Relaxed point defects in Li2SnMg3P4 (P-3m1)

Each is one defect in a periodic cell, named by the atoms that it adds and removes. Nearby atoms may have rearranged, and its site needn't be the most stable one. Unless it was free, the lattice is the bulk crystal's, which may come from another functional.

One P vacancy (Li12Mg18P23Sn6, charge +1), loosely relaxed in r2SCAN:
59
Lattice="8.4156 0 -6.6281 -4.2078 7.2881 -6.6281 4.2078 7.2881 6.6281" pbc="T T T"
Mg 6.329 6.065 -8.953
Mg 4.254 9.776 -9.001
Mg 2.114 6.045 -8.92
P 2.1 8.515 -8.286
P 4.243 4.835 -8.199
P 6.319 8.482 -8.209
Li 6.532 3.324 -6.707
Li -0.059 7.306 -6.675
Li 3.836 7.597 -6.696
Li 6.308 11.013 -6.716
Li 2.188 3.694 -6.646
Li 2.208 10.513 -6.576
P -2.052 6.04 -5.062
P 2.151 6.047 -5.056
P 4.306 2.469 -4.974
P 8.421 2.545 -4.994
P -0.006 9.705 -4.975
P 4.188 9.671 -5.01
P 6.327 13.337 -4.995
P 8.423 9.691 -4.949
Mg -2.13 8.496 -4.387
Mg 6.392 1.225 -4.296
Sn 0.021 4.842 -4.314
Mg 4.287 4.871 -4.302
Sn 8.006 5.073 -4.259
Mg 2.063 8.463 -4.288
Mg 6.326 8.542 -4.292
Sn 4.23 12.116 -4.301
Mg 8.45 12.127 -4.336
Mg 0.056 2.408 -2.377
Sn 4.218 2.449 -2.367
Mg 2.118 6.031 -2.358
Mg 10.484 6.023 -2.409
Sn -0.051 9.719 -2.385
Mg 4.188 9.697 -2.278
Sn 8.446 9.718 -2.345
Mg 2.09 13.356 -2.332
P 2.154 1.217 -1.661
P 0.013 4.832 -1.719
P 4.261 4.884 -1.706
P 8.423 4.866 -1.651
P 2.047 8.49 -1.657
P 6.34 8.491 -1.721
P -0.02 12.124 -1.664
P 4.191 12.132 -1.729
P 10.551 8.483 -1.649
Mg 6.372 6.071 -1.09
Li 0.306 7.283 -0.114
Li 8.902 7.344 0.041
Li 12.487 7.338 -0.035
Li 2.076 10.978 -0.039
Li 1.92 3.693 0.102
Li 3.632 7.422 0.057
P 6.357 6.058 1.549
P 1.971 6.057 1.605
P 4.234 9.717 1.558
Mg 4.16 4.865 2.209
Mg 6.378 8.518 2.207
Mg 2.107 8.494 2.315

One P vacancy (Li12Mg18P23Sn6, charge -1), loosely relaxed in r2SCAN:
59
Lattice="8.4156 0 -6.6281 -4.2078 7.2881 -6.6281 4.2078 7.2881 6.6281" pbc="T T T"
Mg 2.124 6.054 -8.997
Mg 6.284 6.055 -8.987
Mg 4.236 9.778 -9.007
P 4.217 4.782 -8.274
P 2.096 8.513 -8.277
P 6.319 8.483 -8.26
Li 6.467 3.339 -6.715
Li -0.058 7.257 -6.728
Li 8.213 0.113 -6.598
Li 2.344 3.828 -6.561
Li 3.914 7.504 -6.594
Li 6.215 10.747 -6.598
Li 2.204 10.478 -6.528
P -2.114 6.05 -5.065
P 8.408 2.542 -5.011
P 2.172 6.043 -4.99
P 4.261 9.622 -4.997
P 0.023 9.674 -4.977
P 6.39 13.407 -5.016
P 4.314 2.616 -4.942
P 8.266 9.541 -4.924
Mg -2.147 8.499 -4.408
Mg 8.418 12.038 -4.426
Sn 4.202 12.153 -4.414
Mg 6.372 1.258 -4.308
Sn 0.005 4.908 -4.332
Sn 8.055 5.089 -4.279
Mg 2.134 8.448 -4.282
Mg 4.477 5.151 -4.223
Mg 6.173 8.104 -4.242
Mg 0.023 2.445 -2.385
Sn 4.212 2.477 -2.373
Mg 10.519 6 -2.398
Sn -0.023 9.699 -2.391
Sn 8.352 9.654 -2.365
Mg 2.073 13.384 -2.412
Mg 2.124 6.038 -2.329
Mg 4.243 9.744 -2.335
P 4.189 12.184 -1.762
P 2.136 1.24 -1.695
P -0.015 4.867 -1.702
P 10.519 8.486 -1.665
P 0.007 12.095 -1.66
P 8.428 4.872 -1.622
P 2.093 8.515 -1.634
P 6.301 8.479 -1.596
P 4.196 4.835 -1.547
Mg 6.335 6.034 -1.08
Li 2.231 11.059 -0.166
Li 0.32 7.282 -0.092
Li 8.921 7.258 -0.041
Li 1.971 3.737 0.055
Li 3.804 7.481 0.144
P 6.228 6.149 1.538
P 2.044 6.069 1.612
P 4.168 9.779 1.6
Mg 6.359 8.602 2.141
Mg 4.169 4.846 2.179
Mg 2.066 8.514 2.297

One Mg vacancy (Li12Mg17P24Sn6, charge -2), relaxed in r2SCAN:
59
Lattice="8.4156 0 -6.6281 -4.2078 7.2881 -6.6281 4.2078 7.2881 6.6281" pbc="T T T"
Mg 2.074 6.076 -8.932
Mg 6.296 6.109 -8.902
Mg 4.149 9.752 -8.876
P 4.191 4.87 -8.276
P 6.288 8.549 -8.255
P 2.005 8.498 -8.204
Li 8.238 0.474 -6.693
Li 2.255 3.634 -6.586
Li 6.288 3.747 -6.627
Li -0.002 7.323 -6.581
Li 8.295 7.284 -6.606
Li 2.078 10.774 -6.605
Li 6.267 10.817 -6.594
Li 4.009 7.257 -6.512
P 6.283 6.076 -5.248
P -2.057 6.105 -5.014
P -0.011 9.706 -4.961
P 8.359 9.727 -4.96
P 6.263 13.383 -5.003
P 4.177 2.497 -4.893
P 8.335 2.511 -4.943
P 2.173 6.115 -4.872
P 4.228 9.694 -4.912
Mg 8.414 12.182 -4.387
Mg 6.249 1.246 -4.263
Sn 0.046 4.94 -4.251
Mg -2.163 8.553 -4.328
Mg 6.296 8.357 -4.155
Mg 2.098 8.542 -4.186
Sn 4.208 12.109 -4.232
Mg 4.338 4.947 -4.09
Sn 8.184 4.962 -4.103
Mg -0.047 2.474 -2.446
Sn 8.406 9.749 -2.393
Sn -0.053 9.759 -2.38
Sn 4.077 2.416 -2.313
Mg 10.446 6.03 -2.318
Mg 2.041 13.337 -2.348
Mg 2.128 6.109 -2.102
Mg 4.23 9.687 -2.044
P 1.981 1.182 -1.687
P -0.03 4.869 -1.679
P 10.507 8.519 -1.717
P 4.169 12.173 -1.657
P 8.32 4.873 -1.57
P -0.053 12.134 -1.633
P 4.148 4.738 -1.459
P 6.424 8.545 -1.527
P 1.981 8.579 -1.502
Li 6.206 6.093 -1.088
Li 8.553 7.347 -0.07
Li 1.926 3.773 0.01
Li 2.043 11.002 0.001
P 4.198 9.866 1.516
P 1.904 6.009 1.629
P 6.357 6.013 1.587
Mg 4.13 4.892 2.125
Mg 2.101 8.491 2.1
Mg 6.258 8.491 2.136

One Sn vacancy (Li12Mg18P24Sn5, charge -4), relaxed in r2SCAN:
59
Lattice="8.4156 0 -6.6281 -4.2078 7.2881 -6.6281 4.2078 7.2881 6.6281" pbc="T T T"
Mg 4.158 10.019 -9.319
Mg 2.111 6.118 -8.811
Mg 6.288 6.096 -8.795
P 6.16 8.592 -8.436
P 2.125 8.618 -8.269
P 4.195 4.772 -8.209
Li 6.136 11.106 -6.793
Li 4.593 7.742 -6.589
Li 2.161 3.616 -6.537
Li 0.001 7.366 -6.532
Li 6.639 3.924 -6.221
Li 8.505 6.797 -6.233
P 8.308 2.283 -5.216
P 6.251 6.236 -5.225
P 4.206 2.502 -4.951
P -2.07 5.988 -5.013
P 2.015 6.111 -5.005
P -0.036 9.682 -4.948
P 4.217 9.746 -4.898
P 8.489 9.716 -4.949
P 6.288 13.347 -4.883
Mg 4.233 5.02 -4.467
Mg -2.241 8.452 -4.473
Mg 6.282 1.227 -4.31
Mg 2.087 8.528 -4.273
Mg 6.351 8.525 -4.338
Mg 8.42 12.13 -4.276
Sn 0.008 4.868 -4.217
Sn 4.206 12.146 -4.224
Mg 10.257 5.877 -2.727
Mg 6.607 5.951 -2.705
Sn 4.219 2.514 -2.359
Sn -0.086 9.691 -2.359
Sn 8.479 9.665 -2.362
Mg -0.012 2.397 -2.191
Mg 4.241 9.67 -2.201
Mg 2.042 13.359 -2.194
Mg 2.131 6.079 -2.14
P 4.365 4.941 -1.804
P 10.513 8.322 -1.821
P 6.397 8.412 -1.66
P -0.136 12.117 -1.656
P 2.18 1.262 -1.593
P -0.012 4.85 -1.644
P 2.023 8.554 -1.588
P 4.191 12.139 -1.639
P 8.414 4.856 -1.454
Li 6.528 3.73 -0.174
Li 8.396 7.054 -0.176
Li 4.46 6.737 0.043
Li 11.996 7.389 0.048
Li 2.072 10.912 0.076
Li 1.637 3.813 0.403
P 2.3 6.067 1.381
P 4.297 9.796 1.611
P 6.344 6.069 1.741
Mg 2.231 8.418 2.137
Mg 4.215 4.833 2.298
Mg 6.353 8.522 2.345

One interstitial P atom (Li12Mg18P25Sn6, charge +1), loosely relaxed in r2SCAN:
61
Lattice="8.4156 0 -6.6281 -4.2078 7.2881 -6.6281 4.2078 7.2881 6.6281" pbc="T T T"
Mg 2.059 6.082 -8.865
Mg 4.144 9.675 -8.939
Mg 6.296 5.959 -8.795
P 1.969 8.564 -8.291
P 4.136 4.755 -8.19
P 6.187 8.43 -8.164
Li 6.307 3.524 -6.675
Li 6.306 11.392 -6.688
Li 0.07 7.431 -6.552
Li 2.31 3.856 -6.49
Li 3.448 7.659 -6.54
Mg 6.446 8.336 -5.545
P 6.637 5.826 -5.267
P 4.292 9.741 -5.069
P 8.474 2.272 -5.008
P 4.192 2.496 -5.023
P -2.11 6.015 -4.981
P 2.093 6.186 -4.966
P 8.375 9.794 -4.996
P 6.244 13.349 -4.936
P -0.002 9.685 -4.826
Mg 4.329 5.002 -4.498
Sn 8.605 4.672 -4.356
Mg 6.254 1.234 -4.341
Sn 0.017 4.886 -4.323
Mg -2.083 8.388 -4.264
Mg 8.363 12.19 -4.21
Sn 4.196 12.085 -4.123
Mg 2.135 8.615 -3.996
P 4.765 8.265 -3.475
Mg 6.464 6.093 -2.655
Sn 4.126 2.504 -2.452
Mg 10.504 6.153 -2.459
Sn 8.329 9.663 -2.475
Mg -0.084 2.369 -2.404
Mg 2.181 6.098 -2.311
Sn -0.175 9.739 -2.229
Mg 2.09 13.407 -2.219
P 0.058 4.778 -1.781
P 4.335 4.901 -1.8
P 2.083 1.282 -1.653
P 8.458 4.838 -1.735
P 6.139 8.495 -1.747
P 10.414 8.518 -1.649
P 4.156 12.143 -1.592
P -0.079 12.195 -1.601
P 1.785 8.492 -1.365
Mg 3.978 9.705 -1.138
Li 6.198 3.83 -0.204
Li 4.756 6.702 -0.106
Li 0.273 6.758 -0.138
Li 2.082 3.393 0.029
Li 8.687 7.083 0.01
Li 12.447 7.287 0.02
Li 1.643 11.238 0.127
P 2.201 5.978 1.52
P 4.249 9.757 1.503
P 6.389 6.04 1.655
Mg 2.062 8.496 1.885
Mg 6.334 8.497 2.246
Mg 4.274 4.821 2.358

One interstitial P atom (Li12Mg18P25Sn6, charge +3), relaxed in r2SCAN:
61
Lattice="8.4156 0 -6.6281 -4.2078 7.2881 -6.6281 4.2078 7.2881 6.6281" pbc="T T T"
P 5.075 7.768 -10.176
Mg 2.116 5.97 -9.045
P 6.154 8.416 -8.429
P 4.17 4.755 -8.168
P 2.032 8.414 -8.245
Mg 6.35 5.96 -7.686
Mg 4.093 9.768 -7.696
Li 0.453 6.921 -6.847
Li 3.54 6.944 -6.696
Li 6.021 3.235 -6.549
Li 6.697 11.189 -6.404
Mg -1.899 8.649 -5.936
P 6.459 5.921 -5.08
P 4.229 9.729 -5.097
P 8.562 2.141 -4.957
P 2.015 6.064 -4.987
P -2.202 6.358 -4.96
P 0.025 9.861 -5.033
P 6.302 13.289 -5
P 4.257 2.371 -4.928
P 8.431 9.744 -4.926
Mg 4.205 4.82 -4.423
Mg 6.334 8.442 -4.407
Mg 2.065 8.554 -4.433
Sn 4.168 12.151 -4.328
Mg 6.346 1.122 -4.225
Sn 8.519 4.651 -4.186
Mg 8.502 12.179 -4.19
Sn -0.126 5.013 -4.121
Sn -0.13 9.696 -2.496
Sn 4.222 2.418 -2.365
Mg 6.335 6.043 -2.393
Mg 2.142 6.164 -2.389
Mg -0.041 2.507 -2.275
Mg 10.493 6.072 -2.262
Mg 4.166 9.678 -2.337
Sn 8.344 9.65 -2.339
Mg 2.081 13.341 -2.287
P 2.09 1.238 -1.763
P 4.216 4.862 -1.715
P 8.393 4.858 -1.669
P 6.252 8.446 -1.661
P 1.983 8.563 -1.69
P 4.18 12.102 -1.738
P 0.092 4.916 -1.592
P 10.484 8.518 -1.594
P -0.027 12.073 -1.583
Li 2.314 4.29 -0.121
Li 4.405 7.049 -0.08
Li 2.09 10.674 -0.133
Li 12.159 7.086 -0.017
Li 8.325 7.327 0.025
Li 6.13 11.006 -0.048
Li 5.911 4.055 0.106
Li 0.488 7.309 0.102
P 6.297 6.119 1.627
P 4.13 9.944 1.605
P 2.078 6.074 1.679
Mg 6.25 8.608 2.191
Mg 4.194 4.946 2.403
Mg 2.135 8.557 2.352

One interstitial P atom (Li12Mg18P25Sn6, charge -1), loosely relaxed in r2SCAN:
61
Lattice="8.4156 0 -6.6281 -4.2078 7.2881 -6.6281 4.2078 7.2881 6.6281" pbc="T T T"
P 3.302 6.603 -10.996
Mg 6.138 5.914 -9.117
Mg 4.129 9.737 -8.929
Mg 2.39 6.123 -8.642
P 6.221 8.409 -8.323
P 1.988 8.632 -8.067
P 4.337 4.768 -7.693
Li 6.561 3.8 -6.658
Li 5.921 10.655 -6.66
Li 8.201 0.714 -6.527
Li 0.103 7.274 -6.544
Li 4.602 7.432 -6.497
P 5.936 13.166 -5.734
Mg 8.539 12.097 -5.613
P -1.853 5.975 -5.115
P 2.209 6.126 -4.997
P 8.407 2.659 -4.931
P 6.425 6.139 -4.945
P 4.212 9.631 -4.946
P -0.065 9.713 -4.887
P 8.473 9.744 -4.9
P 4.134 2.354 -4.817
Mg 4.302 4.825 -4.487
Mg -2.2 8.432 -4.413
Sn 0.174 4.881 -4.285
Mg 2.072 8.537 -4.329
Sn 4.174 12.088 -4.341
Mg 6.305 1.404 -4.195
Sn 8.524 5.01 -4.176
Mg 6.399 8.542 -4.214
Sn 4.1 2.424 -2.254
Mg 0.029 2.536 -2.328
Mg 2.155 6.137 -2.322
Mg 6.296 6.095 -2.291
Sn -0.079 9.628 -2.325
Mg 4.263 9.689 -2.29
Sn 8.461 9.923 -2.335
Mg 2.155 13.309 -2.186
Mg 10.504 6.123 -1.836
P 4.373 12.181 -1.798
P 0.019 4.948 -1.692
P 4.188 4.859 -1.616
P 8.365 4.861 -1.636
P 6.409 8.546 -1.57
P 2.068 8.556 -1.565
P 10.551 8.641 -1.626
P 0.038 12.037 -1.551
P 2.017 1.194 -1.53
Li 6.132 3.677 0.009
Li 0.062 7.209 0.001
Li 2.552 10.739 -0.041
Li 2.047 3.899 0.055
Li 4.245 6.924 0.117
Li 8.168 7.391 0.078
Li 6.406 10.718 0.087
P 4.302 9.759 1.597
P 6.233 5.992 1.691
P 2.167 6.141 1.662
Mg 4.149 4.836 2.446
Mg 6.255 8.405 2.411
Mg 2.175 8.544 2.37

One interstitial P atom (Li12Mg18P25Sn6, charge -3), loosely relaxed in r2SCAN:
61
Lattice="8.4156 0 -6.6281 -4.2078 7.2881 -6.6281 4.2078 7.2881 6.6281" pbc="T T T"
P 4.337 7.4 -10.919
Mg 2.121 6.056 -9.1
Mg 6.257 6.137 -9.086
Mg 4.205 9.575 -9.077
P 4.199 4.843 -8.262
P 2.02 8.474 -8.243
P 6.439 8.575 -8.235
Li 6.382 3.812 -6.652
Li 2.121 10.861 -6.676
Li 5.998 10.926 -6.707
Li 2.26 3.717 -6.59
Li 0.186 7.095 -6.647
Li 8.337 7.386 -6.614
Li 4.184 7.035 -6.476
P 8.425 2.441 -5.036
P -1.92 6.001 -5.029
P 6.191 6.224 -4.972
P 4.175 9.66 -4.986
P 5.99 13.192 -5.04
P 4.192 2.469 -4.89
P 2.225 6.063 -4.94
P 8.45 9.72 -4.901
P 0.121 9.801 -4.882
Mg 8.348 12.2 -4.643
Mg 6.239 1.12 -4.46
Sn 8.348 4.921 -4.446
Mg -1.934 8.537 -4.382
Sn 0.11 4.762 -4.336
Mg 6.305 8.581 -4.274
Mg 4.257 4.878 -4.213
Mg 2.134 8.455 -4.248
Sn 4.01 12.032 -4.239
Mg -0.009 2.436 -2.298
Sn 4.204 2.437 -2.294
Mg 2.089 6.061 -2.255
Mg 6.297 6.099 -2.316
Mg 10.449 6.065 -2.294
Sn 0.065 9.79 -2.278
Sn 8.444 9.755 -2.318
Mg 4.238 9.683 -2.22
Mg 2.087 13.369 -2.186
P 8.351 4.791 -1.756
P -0.03 4.859 -1.669
P 2.107 1.241 -1.558
P 6.375 8.522 -1.56
P 4.193 12.115 -1.624
P 4.2 4.842 -1.538
P 2.112 8.507 -1.549
P 10.498 8.506 -1.542
P -0.034 12.18 -1.483
Li 0.058 0.335 -0.077
Li 1.937 3.777 0.005
Li 8.321 7.017 -0.008
Li 2.343 10.946 0.097
Li 4.142 7.25 0.251
P 6.235 6.084 1.684
P 2.157 6.181 1.682
P 4.261 9.587 1.665
Mg 4.163 4.922 2.39
Mg 2.135 8.528 2.382
Mg 6.347 8.469 2.371

One interstitial P atom (Li12Mg18P25Sn6, charge +2, atomic moments summing to 0.5 μB), relaxed in r2SCAN:
61
Lattice="8.4156 0 -6.6281 -4.2078 7.2881 -6.6281 4.2078 7.2881 6.6281" pbc="T T T"
P 5.122 7.621 -10.212
Mg 2.121 5.951 -8.993
P 6.177 8.365 -8.48
P 2.035 8.383 -8.179
P 4.166 4.72 -8.146
Mg 4.12 9.771 -7.826
Mg 6.34 5.95 -7.67
Li 0.426 6.892 -6.819
Li 3.677 6.938 -6.579
Li 6.129 3.184 -6.525
Li 6.697 11.229 -6.397
Mg -1.893 8.608 -5.893
P 6.273 6.122 -5.109
P 4.193 9.786 -5.149
P 0.03 9.89 -5.065
P 1.998 6.054 -4.963
P -2.123 6.255 -4.997
P 6.295 13.284 -4.959
P 8.588 2.009 -4.902
P 4.312 2.384 -4.902
P 8.443 9.766 -4.925
Mg 2.054 8.558 -4.46
Sn 8.425 4.69 -4.372
Mg 4.18 4.835 -4.411
Mg 6.287 8.546 -4.419
Sn 4.152 12.167 -4.315
Mg 6.373 1.102 -4.16
Mg 8.518 12.195 -4.152
Sn -0.111 4.954 -4.09
Mg 6.302 6.092 -2.46
Sn -0.155 9.712 -2.536
Mg 2.116 6.16 -2.353
Mg 4.14 9.684 -2.351
Sn 4.259 2.428 -2.337
Mg -0.014 2.464 -2.252
Mg 10.452 6.056 -2.348
Sn 8.343 9.637 -2.333
Mg 2.062 13.346 -2.272
P 8.347 4.871 -1.78
P 2.131 1.237 -1.735
P 4.215 4.872 -1.7
P 6.23 8.474 -1.659
P 1.958 8.58 -1.716
P 4.159 12.097 -1.722
P 10.479 8.493 -1.613
P -0.062 12.085 -1.607
P 0.081 4.869 -1.549
Li 2.314 4.272 -0.081
Li 2.071 10.691 -0.119
Li 4.364 7.037 -0.018
Li 12.086 7.15 0.02
Li 8.368 7.248 -0.011
Li 6.128 10.979 -0.048
Li 5.992 4.091 0.079
Li 0.458 7.397 0.13
P 2.107 6.148 1.629
P 6.3 6.148 1.639
P 4.19 9.908 1.622
Mg 6.308 8.611 2.216
Mg 2.16 8.574 2.341
Mg 4.182 4.974 2.376

One interstitial Li atom (Li13Mg18P24Sn6, charge +1), relaxed in r2SCAN:
61
Lattice="8.4156 0 -6.6281 -4.2078 7.2881 -6.6281 4.2078 7.2881 6.6281" pbc="T T T"
Mg 2.116 6.016 -9.006
Mg 6.31 6.041 -8.653
Mg 4.186 9.717 -8.615
P 4.174 4.791 -8.199
P 2.043 8.456 -8.232
P 6.353 8.519 -7.924
Li 0.408 7.036 -6.738
Li 6.274 3.519 -6.586
Li 3.894 7.179 -6.609
Li 6.416 11.024 -6.536
Li -2.023 8.503 -6.215
P 6.399 5.992 -5.07
P 8.526 2.335 -4.961
P 4.279 2.399 -5.015
P 2.11 6.092 -4.996
P 4.172 9.74 -5.049
P 6.303 13.319 -5.005
P -2.087 6.206 -4.927
P -0.129 9.659 -4.861
P 8.432 9.74 -4.94
Mg 6.312 8.476 -4.455
Mg 4.239 4.829 -4.412
Mg 6.367 1.19 -4.297
Sn 8.448 4.762 -4.259
Sn -0.021 4.931 -4.252
Mg 2.052 8.556 -4.319
Sn 4.182 12.137 -4.309
Mg 8.484 12.16 -4.296
Mg -2.172 8.471 -3.794
Sn 4.213 2.411 -2.442
Mg -0.024 2.465 -2.38
Mg 2.126 6.107 -2.354
Mg 6.321 6.061 -2.379
Mg 10.509 6.064 -2.364
Sn 8.39 9.679 -2.38
Mg 4.214 9.7 -2.328
Mg 2.093 13.339 -2.343
Sn -0.005 9.713 -2.244
P 2.094 1.224 -1.895
P 4.212 4.813 -1.665
P 0.041 4.863 -1.667
P 8.413 4.874 -1.68
P 10.514 8.502 -1.668
P 4.198 12.138 -1.713
P 2.092 8.517 -1.581
P 6.313 8.477 -1.642
P -0.006 12.138 -1.587
Li 2.125 4.043 -0.108
Li 4.232 7.08 -0.053
Li 8.44 7.27 -0.058
Li 6.257 10.957 -0.068
Li 6.218 3.793 -0.012
Li 12.159 7.128 -0.043
Li 2.209 10.888 -0.043
Li 0.083 7.226 0.062
P 4.194 9.848 1.524
P 2.097 6.049 1.603
P 6.298 6.02 1.558
Mg 6.303 8.52 2.095
Mg 2.13 8.524 2.232
Mg 4.194 4.81 2.326

One interstitial Mg atom (Li12Mg19P24Sn6, charge +2), loosely relaxed in r2SCAN:
61
Lattice="8.4156 0 -6.6281 -4.2078 7.2881 -6.6281 4.2078 7.2881 6.6281" pbc="T T T"
Mg 2.058 6.082 -8.966
Mg 4.174 9.8 -8.828
Mg 6.27 6.008 -8.693
P 4.067 4.678 -8.356
P 1.988 8.551 -8.346
P 6.294 8.545 -8.093
Li 6.443 11.412 -6.813
Li 6.729 3.309 -6.728
Li -0.199 7.442 -6.686
Li -3.805 7.227 -6.637
Li 8.365 7.378 -6.587
Li 3.406 7.723 -6.568
Li 1.823 10.415 -6.47
Mg 4.23 4.686 -5.863
P 6.297 6.024 -5.304
Mg 6.18 8.584 -5.306
P 4.288 2.361 -5.086
P 8.365 9.731 -5.076
P 3.971 9.764 -5.094
P 6.349 13.355 -5.043
P 8.467 2.509 -4.947
P -1.972 6.084 -4.927
P 2.405 6.111 -4.888
P -0.074 9.678 -4.827
Mg 8.493 12.13 -4.371
Sn 4.235 12.168 -4.358
Mg 6.401 1.229 -4.322
Sn 0.222 5.022 -4.157
Sn 8.308 4.959 -4.219
Mg 1.96 8.421 -4.106
Mg -2.149 8.463 -4.129
Mg 4.656 6.38 -3.337
Sn 4.188 2.588 -2.545
Sn 8.188 9.536 -2.545
Mg 4.086 9.738 -2.511
Mg 0.013 2.432 -2.382
Mg 10.579 6.189 -2.43
Mg 2.137 13.397 -2.385
Sn -0.047 9.8 -2.245
P 6.052 8.314 -1.838
P 4.187 12.123 -1.756
P 2.155 1.269 -1.702
P 8.533 4.948 -1.676
P 10.415 8.594 -1.742
P 0.022 12.236 -1.667
P 0.013 4.832 -1.631
P 2.049 8.555 -1.512
P 4.305 4.774 -1.336
Mg 2.124 6.005 -1.151
Mg 6.466 6.001 -0.901
Li 5.887 10.646 -0.347
Li 4.192 8.122 -0.068
Li 2.252 11.079 -0.026
Li 9.028 7.419 0.054
Li 2.072 3.186 0.152
P 2.023 6.123 1.531
P 6.345 6.11 1.604
P 4.269 9.9 1.623
Mg 4.175 4.874 2.148
Mg 2.098 8.615 2.187
Mg 6.346 8.559 2.213

One interstitial Sn atom (Li12Mg18P24Sn7, charge +4), relaxed in r2SCAN:
61
Lattice="8.4156 0 -6.6281 -4.2078 7.2881 -6.6281 4.2078 7.2881 6.6281" pbc="T T T"
Mg 6.299 6.077 -8.97
Mg 2.05 5.996 -8.834
Mg 4.299 9.739 -8.831
P 6.581 8.534 -8.432
P 4.223 4.732 -8.315
P 2.122 8.466 -8.162
Li -0.523 7.115 -6.822
Li 6.258 3.316 -6.673
Li 6.458 11.49 -6.74
Li 4.142 6.41 -6.592
Li 2.691 3.728 -6.443
Mg 6.495 8.657 -5.954
Mg 2.07 8.329 -5.532
P 4.272 9.75 -5.3
P 2.155 5.872 -5.058
P 0.073 9.702 -5.078
P 8.478 9.816 -5.07
P 8.343 2.616 -4.967
P -2.148 6.145 -5.027
P 4.293 2.387 -4.858
P 6.037 6.408 -4.876
P 6.243 13.35 -4.941
Mg -2.104 8.632 -4.455
Sn -0.057 4.904 -4.33
Mg 8.37 12.206 -4.287
Mg 6.399 1.201 -4.201
Sn 4.172 12.068 -4.227
Mg 4.305 4.769 -4.121
Sn 8.152 4.998 -4.105
Sn 4.73 8.214 -3.352
Sn 0.324 9.632 -2.578
Mg 2.139 5.93 -2.481
Sn 8.349 9.642 -2.538
Mg 10.491 6.081 -2.363
Mg 1.971 13.38 -2.437
Sn 4.184 2.339 -2.262
Mg -0.053 2.449 -2.275
P 2.504 8.349 -1.797
P -0.021 12.029 -1.754
P -0.009 4.885 -1.735
P 10.436 8.503 -1.656
P 4.054 12.207 -1.708
P 2.04 1.201 -1.641
P 8.404 4.888 -1.586
P 4.186 4.769 -1.521
P 6.297 8.657 -1.429
Mg 6.335 6.133 -1.099
Mg 4.189 9.941 -0.766
Li 0.431 6.99 -0.298
Li 6.152 3.607 -0.006
Li 1.895 3.761 -0.033
Li 3.518 6.808 -0.006
Li 1.653 11.456 0.059
Li 8.887 7.409 0.172
P 6.318 6.035 1.53
P 1.893 6.04 1.651
P 4.187 9.756 1.7
Mg 4.117 4.827 2.196
Mg 6.326 8.505 2.244
Mg 2.078 8.502 2.254
Li 4.245 7.281 6.589

One interstitial Sn atom (Li12Mg18P24Sn7, charge +2), loosely relaxed in r2SCAN:
61
Lattice="8.4156 0 -6.6281 -4.2078 7.2881 -6.6281 4.2078 7.2881 6.6281" pbc="T T T"
Mg 2.041 6.049 -8.938
Mg 6.306 6.048 -8.905
Mg 4.178 9.759 -8.882
P 6.321 8.517 -8.357
P 4.174 4.818 -8.264
P 2.057 8.486 -8.255
Li 6.412 11.526 -6.769
Li 6.343 3.484 -6.726
Li 3.729 7.074 -6.732
Li -4.048 7.243 -6.688
Li -0.126 7.318 -6.66
Li 2.49 3.834 -6.484
Li 1.976 10.477 -6.529
Mg 6.502 8.631 -5.874
P 6.345 6.179 -5.231
P 4.264 9.627 -5.201
P 2.097 6.004 -5.063
P 8.371 2.568 -5.025
P -2.126 6.131 -5.021
P 0.027 9.691 -4.956
P 8.445 9.863 -5.043
P 6.246 13.366 -4.987
P 4.231 2.43 -4.941
Sn -0.041 4.876 -4.375
Mg -2.143 8.585 -4.392
Mg 6.351 1.244 -4.283
Mg 4.344 4.857 -4.311
Mg 2.12 8.455 -4.322
Mg 8.378 12.252 -4.271
Sn 8.289 4.955 -4.179
Sn 4.247 11.968 -4.216
Sn 4.905 7.665 -3.418
Mg 2.159 5.99 -2.495
Sn 8.326 9.717 -2.501
Mg -0.033 2.419 -2.379
Sn 4.15 2.371 -2.351
Mg 10.52 6.166 -2.383
Sn 0.016 9.73 -2.367
Mg 2.09 13.355 -2.385
P 0.018 4.838 -1.791
P 2.046 1.19 -1.676
P 2.073 8.443 -1.687
P 10.439 8.579 -1.692
P -0.024 12.164 -1.689
P 4.15 12.153 -1.675
P 4.229 4.785 -1.636
P 8.478 4.891 -1.642
P 6.331 8.521 -1.489
Mg 6.391 5.992 -1.002
Mg 4.131 9.787 -1.035
Li 0.397 6.907 -0.241
Li 3.5 6.872 -0.108
Li 1.961 3.663 -0.038
Li 8.86 7.45 0.104
Li 1.694 11.352 0.098
P 4.199 9.734 1.536
P 6.39 5.961 1.57
P 2.021 6.057 1.635
Mg 4.186 4.836 2.23
Mg 2.056 8.542 2.2
Mg 6.318 8.46 2.173
